Relaxed structures: P21/m ZrSe3(001) on P-31m BaSb2O6(10-11)

4 cells of ZrSe3(001) on 2 of BaSb2O6(10-11), with [100] along [1-210]; the film is strained by −1.9% and −2.0% in the plane and +2.1% along its normal. The learned potential PET-MAD placed the film on the substrate, for up to three pairs of terminations. DFT then relaxed up to 6 Å on each side of the interface, with the rest of the substrate held and the rest of the film rigid, and the same atoms of each slab alone.

The interface (12 Ba, 72 O, 24 Sb, 72 Se and 24 Zr atoms), relaxed in r2SCAN+rVV10:
204
Lattice="5.3134 0 0 0 14.7421 0 0 0 61.44" pbc="T T F"
O 0.386 1.651 6.562
O 1.589 4.401 6.599
O 3.043 9.022 6.562
O 4.246 11.772 6.599
Sb 0.043 3.341 7.274
O 4.321 5.062 7.307
Sb 2.7 10.712 7.274
O 1.664 12.433 7.307
Ba 2.535 0.346 7.595
Ba 5.192 7.717 7.595
O 3.631 2.744 8.11
O 0.975 10.115 8.11
Sb 2.652 4.484 8.26
Sb 5.309 11.855 8.26
O 2.048 6.346 8.714
O 4.705 13.717 8.714
O 1.058 3.458 8.946
O 3.714 10.829 8.946
O 1.651 0.095 10.11
O 3.307 4.647 10.148
O 4.308 7.466 10.11
O 0.65 12.018 10.148
Sb 2.656 6.458 10.631
Sb 5.312 13.829 10.631
O 4.298 0.771 10.966
O 1.642 8.143 10.966
Ba 5.271 3.263 11.312
Ba 2.615 10.634 11.312
O 1.021 5.729 11.532
O 3.678 13.1 11.532
Sb 2.657 0.045 11.848
Sb 0 7.416 11.848
O 2.042 1.878 12.346
O 4.699 9.249 12.346
O 3.678 6.394 12.364
O 1.021 13.765 12.364
O 3.271 0.127 13.745
O 4.292 2.982 13.728
O 0.615 7.498 13.745
O 1.636 10.353 13.728
Sb 2.657 1.96 14.244
Sb 0 9.331 14.244
O 1.636 3.647 14.56
O 4.292 11.018 14.56
Ba 2.657 6.124 14.843
Ba 0 13.495 14.843
O 1.021 1.231 15.127
O 3.678 8.602 15.127
Sb 0 2.917 15.442
Sb 2.657 10.289 15.442
O 4.699 4.751 15.941
O 2.042 12.122 15.941
O 3.678 1.896 15.959
O 1.021 9.267 15.959
O 0.615 3 17.34
O 1.636 5.854 17.323
O 3.271 10.371 17.34
O 4.292 13.226 17.323
Sb 0 4.833 17.839
Sb 2.657 12.204 17.839
O 4.292 6.519 18.154
O 1.636 13.89 18.154
Ba 2.657 1.626 18.438
Ba 0 8.997 18.438
O 3.678 4.104 18.722
O 1.021 11.475 18.722
Sb 2.657 5.79 19.037
Sb 0 13.161 19.037
O 4.699 0.252 19.536
O 2.042 7.623 19.536
O 1.021 4.768 19.554
O 3.678 12.139 19.554
O 1.636 1.356 20.917
O 3.271 5.872 20.935
O 4.292 8.727 20.917
O 0.615 13.243 20.935
Sb 0 0.334 21.434
Sb 2.657 7.705 21.434
O 4.284 2.015 21.745
O 1.628 9.384 21.751
Ba 0.037 4.48 21.969
Ba 2.704 11.853 21.963
O 1.017 6.975 22.31
O 3.672 14.351 22.311
Sb 2.655 1.289 22.645
Sb 5.313 8.652 22.645
O 2.022 3.107 23.136
O 4.669 10.463 23.134
O 1.006 0.284 23.163
O 3.666 7.643 23.159
O 1.635 11.598 24.321
O 4.292 4.258 24.35
O 3.262 1.39 24.55
O 0.594 8.746 24.559
Sb 2.684 3.25 25.015
Sb 0.022 10.615 25.008
O 1.715 4.987 25.227
O 4.373 12.355 25.196
Ba 0.074 0.062 25.688
Ba 2.774 7.427 25.681
O 1.028 2.657 25.963
Sb 5.3 4.371 26.026
O 3.679 10.037 25.966
Sb 2.638 11.754 25.993
O 2.205 13.468 26.59
O 3.77 3.261 26.665
O 4.852 6.056 26.687
O 1.105 10.662 26.655
Se 1.034 4.425 29.126
Se 3.293 0.773 29.25
Se 3.213 11.779 29.16
Se 0.942 0.748 29.251
Se 3.288 8.117 29.255
Se 0.921 8.153 29.251
Se 3.377 4.465 29.43
Se 0.863 11.85 29.43
Zr 2.119 2.608 30.914
Zr 2.094 6.294 30.917
Zr 2.101 9.971 30.924
Zr 2.129 13.669 30.925
Se 4.773 2.603 31.912
Se 4.76 6.293 31.912
Se 4.76 9.972 31.916
Se 4.774 13.665 31.915
Se 2.112 0.766 32.931
Se 2.1 4.448 32.931
Se 2.11 8.129 32.931
Se 2.121 11.819 32.935
Zr 4.767 0.762 33.92
Zr 4.767 4.448 33.92
Zr 4.767 8.133 33.92
Zr 4.767 11.819 33.92
Se 0.634 2.502 35.579
Se 3.608 2.704 35.611
Se 0.634 6.188 35.579
Se 3.608 6.39 35.611
Se 0.634 9.873 35.579
Se 3.608 10.075 35.611
Se 0.634 13.559 35.579
Se 3.608 13.761 35.611
Se 2.048 0.658 38.887
Se 5.025 0.87 38.924
Se 2.048 4.343 38.887
Se 5.025 4.555 38.924
Se 2.048 8.029 38.887
Se 5.025 8.241 38.924
Se 2.048 11.714 38.887
Se 5.025 11.926 38.924
Zr 0.894 2.608 40.584
Zr 0.894 6.294 40.584
Zr 0.894 9.979 40.584
Zr 0.894 13.665 40.584
Se 3.55 2.604 41.569
Se 3.55 6.29 41.569
Se 3.55 9.975 41.569
Se 3.55 13.661 41.569
Se 0.899 0.764 42.594
Se 0.899 4.449 42.594
Se 0.899 8.135 42.594
Se 0.899 11.82 42.594
Zr 3.557 0.762 43.581
Zr 3.557 4.448 43.581
Zr 3.557 8.133 43.581
Zr 3.557 11.819 43.581
Se 4.737 2.502 45.24
Se 4.737 6.188 45.24
Se 4.737 9.873 45.24
Se 4.737 13.559 45.24
Se 2.397 2.704 45.272
Se 2.397 6.39 45.272
Se 2.397 10.075 45.272
Se 2.397 13.761 45.272
Se 0.838 0.658 48.547
Se 0.838 4.343 48.547
Se 0.838 8.029 48.547
Se 0.838 11.714 48.547
Se 3.815 0.87 48.585
Se 3.815 4.555 48.585
Se 3.815 8.241 48.585
Se 3.815 11.926 48.585
Zr 4.997 2.608 50.244
Zr 4.997 6.294 50.244
Zr 4.997 9.979 50.244
Zr 4.997 13.665 50.244
Se 2.338 2.605 51.238
Se 2.338 6.29 51.238
Se 2.338 9.976 51.238
Se 2.338 13.662 51.238
Se 4.997 0.765 52.242
Se 4.997 4.45 52.242
Se 4.997 8.136 52.242
Se 4.997 11.821 52.242
Zr 2.339 0.763 53.249
Zr 2.339 4.449 53.249
Zr 2.339 8.134 53.249
Zr 2.339 11.82 53.249
Se 1.165 2.596 54.903
Se 3.51 2.615 54.906
Se 1.165 6.281 54.903
Se 3.51 6.3 54.906
Se 1.165 9.967 54.903
Se 3.51 9.986 54.906
Se 1.165 13.653 54.903
Se 3.51 13.671 54.906

The strained slab of P21/m ZrSe3(001) alone (72 Se and 24 Zr atoms), relaxed in r2SCAN+rVV10:
96
Lattice="5.3134 0 0 0 14.7421 0 0 0 40.32" pbc="T T F"
Se 0.92 0.77 7.343
Se 3.278 0.763 7.347
Se 3.278 4.449 7.347
Se 0.92 4.456 7.343
Se 0.92 8.141 7.343
Se 3.278 8.134 7.347
Se 0.92 11.827 7.343
Se 3.278 11.819 7.347
Zr 2.097 2.609 8.998
Zr 2.097 6.295 8.998
Zr 2.097 9.98 8.998
Zr 2.097 13.666 8.998
Se 4.753 2.609 9.992
Se 4.753 6.295 9.992
Se 4.753 9.98 9.992
Se 4.753 13.666 9.992
Se 2.098 0.766 11.009
Se 2.098 4.452 11.009
Se 2.098 8.137 11.009
Se 2.098 11.823 11.009
Zr 4.753 0.766 11.998
Zr 4.753 4.452 11.998
Zr 4.753 8.137 11.998
Zr 4.753 11.823 11.998
Se 0.621 2.506 13.657
Se 3.594 2.708 13.688
Se 0.621 6.192 13.657
Se 3.594 6.394 13.688
Se 0.621 9.877 13.657
Se 3.594 10.079 13.688
Se 0.621 13.563 13.657
Se 3.594 13.765 13.688
Se 2.035 0.662 16.964
Se 5.012 0.874 17.002
Se 2.035 4.347 16.964
Se 5.012 4.559 17.002
Se 2.035 8.033 16.964
Se 5.012 8.245 17.002
Se 2.035 11.718 16.964
Se 5.012 11.93 17.002
Zr 0.881 2.612 18.661
Zr 0.881 6.298 18.661
Zr 0.881 9.983 18.661
Zr 0.881 13.669 18.661
Se 3.537 2.608 19.646
Se 3.537 6.294 19.646
Se 3.537 9.979 19.646
Se 3.537 13.665 19.646
Se 0.886 0.768 20.671
Se 0.886 4.453 20.671
Se 0.886 8.139 20.671
Se 0.886 11.824 20.671
Zr 3.543 0.766 21.658
Zr 3.543 4.452 21.658
Zr 3.543 8.137 21.658
Zr 3.543 11.823 21.658
Se 4.724 2.506 23.317
Se 2.384 2.708 23.349
Se 4.724 6.192 23.317
Se 2.384 6.394 23.349
Se 4.724 9.877 23.317
Se 2.384 10.079 23.349
Se 4.724 13.563 23.317
Se 2.384 13.765 23.349
Se 0.825 0.662 26.625
Se 0.825 4.347 26.625
Se 0.825 8.033 26.625
Se 0.825 11.718 26.625
Se 3.802 0.874 26.662
Se 3.802 4.559 26.662
Se 3.802 8.245 26.662
Se 3.802 11.93 26.662
Zr 4.984 2.612 28.322
Zr 4.984 6.298 28.322
Zr 4.984 9.983 28.322
Zr 4.984 13.669 28.322
Se 2.325 2.609 29.315
Se 2.325 6.295 29.315
Se 2.325 9.98 29.315
Se 2.325 13.666 29.315
Se 4.984 0.769 30.319
Se 4.984 4.454 30.319
Se 4.984 8.14 30.319
Se 4.984 11.825 30.319
Zr 2.326 0.767 31.327
Zr 2.326 4.453 31.327
Zr 2.326 8.138 31.327
Zr 2.326 11.824 31.327
Se 1.152 2.6 32.981
Se 3.497 2.619 32.983
Se 1.152 6.285 32.981
Se 3.497 6.304 32.983
Se 1.152 9.971 32.981
Se 3.497 9.99 32.983
Se 1.152 13.656 32.981
Se 3.497 13.675 32.983
